Relaxed structures from a DFT study of O on Se's site beside a vacancy of Se in the same plane in free-standing monolayer 2H-MoSe2

They can include metastable forms and reference structures, such as a clean host or a free molecule. Learned potentials proposed many of the starting structures, and made any amorphous part.

A slab (Mo36OSe70, charge +1, net moment 1 μB), relaxed in rev-vdW-DF2:
107
Lattice="19.8217 0 0 -9.9108 17.1661 0 0 0 19" pbc="T T F"
Se -0.014 1.886 7.631
Se -1.668 4.747 7.761
Se 3.308 1.918 7.899
Se 16.54 1.917 7.861
Se 1.634 4.78 7.859
Se 14.877 4.792 7.923
Se -3.32 7.605 7.915
Se 0.014 7.616 7.896
Se -8.273 16.198 7.914
Se 8.266 16.2 7.922
Se 6.607 1.919 7.985
Se 9.918 1.92 8.005
Se 13.232 1.917 7.976
Se 4.944 4.783 7.983
Se 8.255 4.774 8.02
Se 11.562 4.776 8.001
Se 3.304 7.612 7.99
Se 6.6 7.626 8.024
Se 9.904 7.629 8.024
Se 13.208 7.626 7.99
Se -4.961 10.485 7.981
Se -1.647 10.493 7.959
Se 1.661 10.484 7.987
Se 4.958 10.482 8.02
Se 8.255 10.48 8.023
Se 11.554 10.482 8.008
Se -6.611 13.342 7.98
Se 3.316 13.347 8.006
Se 6.61 13.346 8.002
Se 9.906 13.338 7.982
Se -3.302 13.35 7.98
Se 0.013 13.356 7.992
Se -4.944 16.211 7.953
Se -1.64 16.217 7.99
Se 1.663 16.218 7.998
Se 4.966 16.215 7.969
Mo -1.53 2.858 9.409
Mo -0.005 0.131 9.504
Mo 1.515 2.818 9.458
Mo -3.198 5.667 9.525
Mo -0.099 5.653 9.481
Mo 3.276 0.013 9.582
Mo 6.597 0.005 9.648
Mo 16.564 0.045 9.592
Mo 4.914 2.867 9.63
Mo 14.945 2.893 9.59
Mo 3.238 5.68 9.633
Mo -1.651 8.535 9.582
Mo 1.632 8.549 9.636
Mo -4.939 8.561 9.641
Mo -3.299 11.431 9.645
Mo -8.272 14.324 9.634
Mo -4.963 14.314 9.644
Mo 8.276 14.331 9.647
Mo 9.92 0.009 9.67
Mo 13.246 0.014 9.654
Mo 8.251 2.859 9.678
Mo 11.592 2.869 9.667
Mo 6.584 5.714 9.687
Mo 9.917 5.721 9.692
Mo 13.245 5.718 9.652
Mo 4.936 8.566 9.689
Mo 8.252 8.576 9.702
Mo 11.572 8.578 9.685
Mo 0 11.432 9.651
Mo 3.299 11.434 9.68
Mo 6.611 11.448 9.692
Mo 13.214 11.439 9.665
Mo 9.91 11.451 9.682
Mo -1.652 14.302 9.658
Mo 1.665 14.308 9.671
Mo 4.971 14.326 9.668
O -0.034 1.962 10.48
Se 3.153 1.934 11.225
Se 16.721 2.039 11.205
Se 1.427 4.645 11.207
Se -0.062 7.49 11.237
Se -8.324 16.31 11.246
Se 6.558 1.91 11.323
Se 9.928 1.915 11.342
Se 13.305 1.938 11.302
Se 4.882 4.746 11.326
Se 11.605 4.766 11.347
Se 15.012 4.769 11.264
Se -3.237 7.522 11.258
Se 3.249 7.575 11.327
Se 13.251 7.614 11.337
Se -1.65 10.431 11.294
Se 1.628 10.449 11.329
Se -4.937 10.468 11.323
Se -3.314 13.345 11.319
Se 0 13.342 11.33
Se -6.619 13.375 11.32
Se 3.318 13.359 11.345
Se 6.629 13.389 11.342
Se 9.918 13.388 11.333
Se -5.001 16.241 11.296
Se -1.661 16.216 11.328
Se 1.678 16.228 11.335
Se 5.022 16.269 11.31
Se 8.327 16.325 11.259
Se 8.248 4.759 11.358
Se 6.584 7.615 11.369
Se 9.92 7.626 11.368
Se 4.945 10.484 11.359
Se 8.262 10.497 11.367
Se 11.571 10.495 11.353

A slab (Mo36OSe70), relaxed in rev-vdW-DF2:
107
Lattice="19.8217 0 0 -9.9108 17.1661 0 0 0 19" pbc="T T F"
Se -0.015 1.887 7.633
Se -1.669 4.749 7.756
Se 3.307 1.92 7.901
Se 16.542 1.919 7.862
Se 1.635 4.78 7.864
Se 14.874 4.792 7.919
Se -3.32 7.608 7.911
Se 0.013 7.614 7.895
Se -8.271 16.199 7.915
Se 8.266 16.2 7.922
Se 6.607 1.92 7.986
Se 9.916 1.919 8.005
Se 13.229 1.92 7.976
Se 4.944 4.782 7.985
Se 8.254 4.776 8.02
Se 11.562 4.777 8.002
Se 3.305 7.615 7.991
Se 6.602 7.627 8.025
Se 9.903 7.628 8.025
Se 13.204 7.629 7.99
Se -4.963 10.484 7.981
Se -1.649 10.495 7.96
Se 1.662 10.484 7.988
Se 4.958 10.481 8.021
Se 8.253 10.482 8.023
Se 11.556 10.483 8.008
Se -6.612 13.345 7.98
Se 3.314 13.349 8.007
Se 6.611 13.346 8.002
Se 9.905 13.336 7.984
Se -3.301 13.352 7.981
Se 0.011 13.355 7.991
Se -4.946 16.21 7.954
Se -1.643 16.22 7.991
Se 1.663 16.219 7.997
Se 4.965 16.214 7.97
Mo -1.531 2.865 9.409
Mo -0.006 0.128 9.502
Mo 1.514 2.817 9.461
Mo -3.201 5.669 9.516
Mo -0.102 5.652 9.481
Mo 3.276 0.017 9.582
Mo 6.595 0.007 9.647
Mo 16.564 0.047 9.59
Mo 4.913 2.866 9.63
Mo 14.947 2.894 9.586
Mo 3.239 5.683 9.633
Mo 13.248 5.72 9.65
Mo -1.65 8.535 9.58
Mo 1.629 8.547 9.634
Mo -4.938 8.558 9.637
Mo -3.303 11.432 9.644
Mo 0.001 11.431 9.649
Mo -4.963 14.313 9.643
Mo 8.276 14.333 9.646
Mo 11.548 14.325 9.634
Mo 9.92 0.007 9.668
Mo 13.246 0.017 9.651
Mo 8.251 2.863 9.677
Mo 11.588 2.87 9.666
Mo 6.583 5.715 9.687
Mo 9.917 5.719 9.692
Mo 4.938 8.566 9.688
Mo 8.253 8.579 9.701
Mo 11.568 8.579 9.683
Mo -6.605 11.443 9.664
Mo 3.3 11.436 9.679
Mo 6.608 11.449 9.691
Mo 9.91 11.448 9.681
Mo -1.651 14.305 9.657
Mo 1.66 14.31 9.669
Mo 4.973 14.324 9.667
O -0.037 1.961 10.478
Se 3.153 1.935 11.225
Se 16.722 2.042 11.203
Se 1.429 4.648 11.205
Se -0.064 7.489 11.236
Se -8.323 16.31 11.243
Se 6.559 1.911 11.321
Se 9.926 1.914 11.339
Se 13.304 1.942 11.297
Se 4.881 4.746 11.325
Se 11.607 4.768 11.343
Se 15.013 4.77 11.258
Se -3.236 7.521 11.253
Se 3.249 7.578 11.325
Se 13.249 7.616 11.332
Se -1.652 10.431 11.289
Se 1.629 10.449 11.325
Se -4.937 10.465 11.32
Se 11.573 10.496 11.35
Se -3.312 13.346 11.316
Se -0.002 13.34 11.327
Se -6.62 13.377 11.317
Se 3.315 13.362 11.34
Se 6.63 13.389 11.34
Se 9.917 13.386 11.329
Se -5.002 16.239 11.293
Se -1.662 16.218 11.325
Se 1.679 16.23 11.331
Se 5.021 16.27 11.306
Se 8.326 16.325 11.256
Se 8.247 4.761 11.356
Se 6.586 7.617 11.367
Se 9.92 7.626 11.366
Se 4.944 10.484 11.357
Se 8.261 10.499 11.365

A slab (Mo36OSe70, charge -1, net moment 1 μB), relaxed in rev-vdW-DF2:
107
Lattice="19.8217 0 0 -9.9108 17.1661 0 0 0 19" pbc="T T F"
Se 0.028 1.864 7.615
Se 16.519 1.897 7.844
Se -1.656 4.738 7.759
Se 3.308 1.924 7.916
Se 1.619 4.774 7.904
Se 14.891 4.79 7.939
Se -3.313 7.62 7.917
Se 0.014 7.638 7.9
Se -8.259 16.186 7.913
Se 8.264 16.188 7.918
Se 6.606 1.923 8.005
Se 9.916 1.92 8.022
Se 13.23 1.92 7.989
Se 4.935 4.781 8.009
Se 8.251 4.775 8.042
Se 11.567 4.773 8.017
Se 3.296 7.609 8.016
Se 6.596 7.621 8.049
Se 9.904 7.621 8.043
Se 13.21 7.623 8.002
Se -4.958 10.484 7.989
Se -1.647 10.513 7.963
Se 1.662 10.488 8.004
Se 4.952 10.475 8.039
Se 8.25 10.473 8.039
Se 11.558 10.476 8.019
Se -6.607 13.34 7.986
Se 3.311 13.348 8.021
Se 6.605 13.338 8.012
Se 9.906 13.327 7.99
Se -3.299 13.36 7.987
Se 0.012 13.364 8.001
Se -4.942 16.213 7.963
Se -1.642 16.226 8.003
Se 1.661 16.222 8.009
Se 4.957 16.207 7.977
Mo -1.544 2.807 9.369
Mo 0 0.111 9.488
Mo 1.513 2.792 9.478
Mo -3.162 5.698 9.525
Mo -0.145 5.716 9.498
Mo 3.279 0.014 9.589
Mo 16.557 0.042 9.586
Mo 14.953 2.88 9.597
Mo -4.931 8.56 9.645
Mo -1.648 8.563 9.587
Mo -3.301 11.444 9.649
Mo -4.962 14.315 9.649
Mo 8.274 14.324 9.648
Mo 11.552 14.317 9.636
Mo 6.595 0.006 9.661
Mo 9.92 0.008 9.682
Mo 13.244 0.015 9.662
Mo 4.914 2.862 9.652
Mo 8.252 2.86 9.696
Mo 11.59 2.866 9.681
Mo 3.232 5.681 9.656
Mo 6.579 5.71 9.71
Mo 9.92 5.714 9.709
Mo 13.254 5.716 9.659
Mo 1.62 8.555 9.652
Mo 4.931 8.564 9.709
Mo 8.252 8.573 9.719
Mo 11.574 8.575 9.695
Mo -6.602 11.441 9.671
Mo 0 11.443 9.659
Mo 3.297 11.438 9.695
Mo 6.605 11.444 9.705
Mo 9.912 11.442 9.69
Mo -1.651 14.311 9.666
Mo 1.659 14.314 9.682
Mo 4.97 14.322 9.677
O -0.038 1.923 10.469
Se 3.153 1.929 11.243
Se 16.733 2.034 11.213
Se 1.394 4.653 11.206
Se -8.326 16.303 11.243
Se 8.325 16.324 11.248
Se 6.56 1.907 11.339
Se 13.31 1.941 11.308
Se 4.874 4.741 11.347
Se 15.042 4.773 11.257
Se -3.218 7.537 11.271
Se -0.084 7.521 11.272
Se 3.236 7.576 11.344
Se 13.261 7.611 11.34
Se -1.655 10.45 11.298
Se -4.933 10.467 11.325
Se 1.624 10.457 11.34
Se -0.003 13.348 11.339
Se -6.618 13.376 11.322
Se -3.313 13.352 11.324
Se 6.631 13.389 11.348
Se 9.917 13.384 11.332
Se -5.004 16.238 11.303
Se -1.662 16.219 11.338
Se 1.681 16.232 11.344
Se 5.025 16.271 11.312
Se 9.929 1.912 11.355
Se 8.249 4.759 11.375
Se 11.617 4.764 11.357
Se 6.583 7.614 11.385
Se 9.925 7.622 11.379
Se 4.94 10.484 11.374
Se 8.262 10.497 11.376
Se 11.578 10.494 11.357
Se 3.314 13.365 11.353

A slab (Mo36OSe70, charge -2, net moment 2 μB), relaxed in rev-vdW-DF2:
107
Lattice="19.8217 0 0 -9.9108 17.1661 0 0 0 19" pbc="T T F"
Se 0.032 1.875 7.619
Se -1.662 4.758 7.773
Se 3.322 1.914 7.913
Se 16.52 1.914 7.862
Se 1.659 4.759 7.869
Se 14.844 4.77 7.913
Se -3.313 7.635 7.909
Se 0.011 7.651 7.891
Se -8.258 16.192 7.921
Se 8.268 16.204 7.931
Se 6.615 1.914 8.004
Se 9.913 1.912 8.023
Se 13.219 1.911 7.99
Se 4.95 4.774 8
Se 8.253 4.771 8.04
Se 11.554 4.768 8.016
Se 3.3 7.611 8.007
Se 6.6 7.623 8.044
Se 9.902 7.624 8.042
Se 13.206 7.625 7.998
Se -4.957 10.49 7.992
Se -1.647 10.51 7.97
Se 1.66 10.492 8.005
Se 4.953 10.481 8.041
Se 8.251 10.481 8.042
Se 11.558 10.483 8.023
Se -6.605 13.344 7.994
Se 6.607 13.349 8.021
Se 9.906 13.337 7.997
Se -3.296 13.359 7.995
Se 0.011 13.363 8.009
Se 3.312 13.354 8.029
Se -4.936 16.208 7.968
Se -1.64 16.22 8.011
Se 1.657 16.217 8.016
Se 4.958 16.218 7.987
Mo -1.521 2.828 9.383
Mo 0.01 0.128 9.497
Mo 1.534 2.795 9.473
Mo -3.253 5.679 9.495
Mo -0.064 5.688 9.469
Mo 3.29 0.012 9.593
Mo 16.557 0.057 9.596
Mo 4.927 2.856 9.647
Mo 14.926 2.883 9.6
Mo 3.246 5.674 9.641
Mo -4.936 8.563 9.639
Mo -1.646 8.561 9.59
Mo 1.624 8.555 9.643
Mo -8.267 14.321 9.644
Mo 6.599 0.003 9.666
Mo 9.918 0.005 9.689
Mo 13.233 0.014 9.669
Mo 8.253 2.856 9.697
Mo 11.58 2.86 9.682
Mo 6.584 5.711 9.705
Mo 9.915 5.715 9.708
Mo 13.241 5.711 9.653
Mo 4.934 8.563 9.703
Mo 8.252 8.576 9.718
Mo 11.571 8.576 9.694
Mo -6.601 11.445 9.676
Mo -3.298 11.446 9.656
Mo -0.004 11.445 9.665
Mo 3.298 11.441 9.697
Mo 9.912 11.449 9.695
Mo 6.605 11.45 9.708
Mo -4.958 14.314 9.658
Mo -1.65 14.309 9.676
Mo 1.656 14.313 9.691
Mo 4.97 14.329 9.685
Mo 8.277 14.335 9.656
O -0.014 1.935 10.483
Se 3.167 1.929 11.239
Se 16.731 2.059 11.214
Se 1.422 4.643 11.212
Se -0.069 7.494 11.249
Se -8.32 16.309 11.25
Se 6.564 1.905 11.342
Se 13.297 1.939 11.314
Se 4.88 4.739 11.34
Se 15.01 4.767 11.269
Se -3.234 7.514 11.251
Se 3.237 7.569 11.33
Se 13.26 7.609 11.332
Se -1.654 10.44 11.302
Se -4.931 10.463 11.328
Se 1.623 10.451 11.339
Se -3.311 13.349 11.335
Se -0.003 13.344 11.349
Se -6.616 13.376 11.329
Se 9.918 13.39 11.339
Se -4.999 16.237 11.31
Se -1.662 16.217 11.347
Se 5.023 16.28 11.32
Se 8.328 16.34 11.253
Se 9.926 1.911 11.361
Se 8.248 4.758 11.374
Se 11.609 4.763 11.355
Se 6.583 7.614 11.381
Se 9.924 7.624 11.378
Se 4.941 10.482 11.372
Se 8.261 10.5 11.378
Se 11.578 10.494 11.359
Se 3.315 13.365 11.359
Se 6.633 13.395 11.353
Se 1.676 16.229 11.355
